Relaxed point defects in MgHg2Te3 (Cc)

Each is one defect in a periodic cell, named by the atoms that it adds and removes. Nearby atoms may have rearranged, and its site needn't be the most stable one. Unless it was free, the lattice is the bulk crystal's, which may come from another functional.

One interstitial S atom (Hg24Mg12STe36), relaxed in r2SCAN+rVV10 with the lattice free:
73
Lattice="11.8991 6.9161 0.0749 23.8097 -0.0199 0.1556 -10.614 -13.8369 -15.1117" pbc="T T T"
Mg 13.239 -12.707 -14.939
Hg 17.218 -10.446 -14.871
Hg 5.311 -8.146 -14.935
Hg 21.244 -8.036 -14.875
Hg 13.254 -8.019 -14.837
Te -7.953 -12.72 -14.123
Te 0.003 -12.617 -14.12
Te 4.12 -10.54 -14.078
Te -3.914 -10.39 -14.139
Te 11.918 -10.405 -14.074
Te 0.112 -8.088 -14.067
Te 15.931 -8.066 -13.983
Te 7.989 -8.043 -14.013
Te 8.016 -12.702 -13.906
Hg 11.896 -10.388 -11.256
Mg 0.046 -8.114 -11.291
Mg 7.949 -8.067 -11.231
Mg 15.89 -8.064 -11.201
Hg 3.969 -5.759 -11.22
Hg 11.951 -5.774 -11.215
Hg 7.939 -3.488 -11.241
Hg 15.948 -3.502 -11.209
Hg 19.916 -5.752 -11.023
Te 2.675 -8.126 -10.346
Te 10.581 -8.079 -10.287
Te 10.609 -3.455 -10.276
Te 18.517 -8.091 -10.245
Te 6.635 -5.808 -10.249
Te 14.6 -5.808 -10.208
Te 22.59 -5.841 -10.178
Te 18.579 -3.423 -10.155
Te 26.468 -3.428 -10.204
Mg -1.363 -5.784 -7.579
Mg 6.626 -5.792 -7.467
Hg 10.552 -3.476 -7.457
Hg 2.683 -3.319 -7.534
Hg 14.572 -1.232 -7.46
Hg 6.653 -1.1 -7.515
Mg 14.561 -5.772 -7.428
Hg 22.493 -1.178 -7.386
Hg 18.486 -3.399 -7.323
Te 1.307 -5.746 -6.814
Te 5.338 -3.456 -6.614
Te 9.237 -5.79 -6.506
Te 17.185 -5.756 -6.458
Te 13.229 -3.511 -6.49
Te 21.196 -3.516 -6.458
Te 9.286 -1.133 -6.478
Te 25.141 -1.099 -6.355
Te 17.183 -1.084 -6.342
Hg 12.993 0.622 -4.067
Hg 5.105 -3.082 -3.861
Mg 9.149 -1.275 -3.698
Hg 9.501 3.302 -3.723
Mg 17.358 -1.32 -3.567
Mg 25.1 -1.152 -3.562
Hg 20.978 1.08 -3.592
Hg 29.187 1.337 -3.561
Hg 25.06 3.266 -3.6
Te 12.137 3.354 -2.8
Te 11.754 -1.365 -2.675
Te 20.011 -1.388 -2.662
Te 3.893 -0.866 -2.721
Te 8.009 1.084 -2.745
Te 15.176 1.85 -2.693
Te 19.647 3.414 -2.724
Te 23.692 1.043 -2.607
Te 27.707 3.506 -2.599
S 17.201 0.564 -2.123
Mg 16.097 0.993 0.013
Mg 7.98 1.151 0.044
Hg 12.093 3.478 0.015
Hg 19.836 3.426 0.099
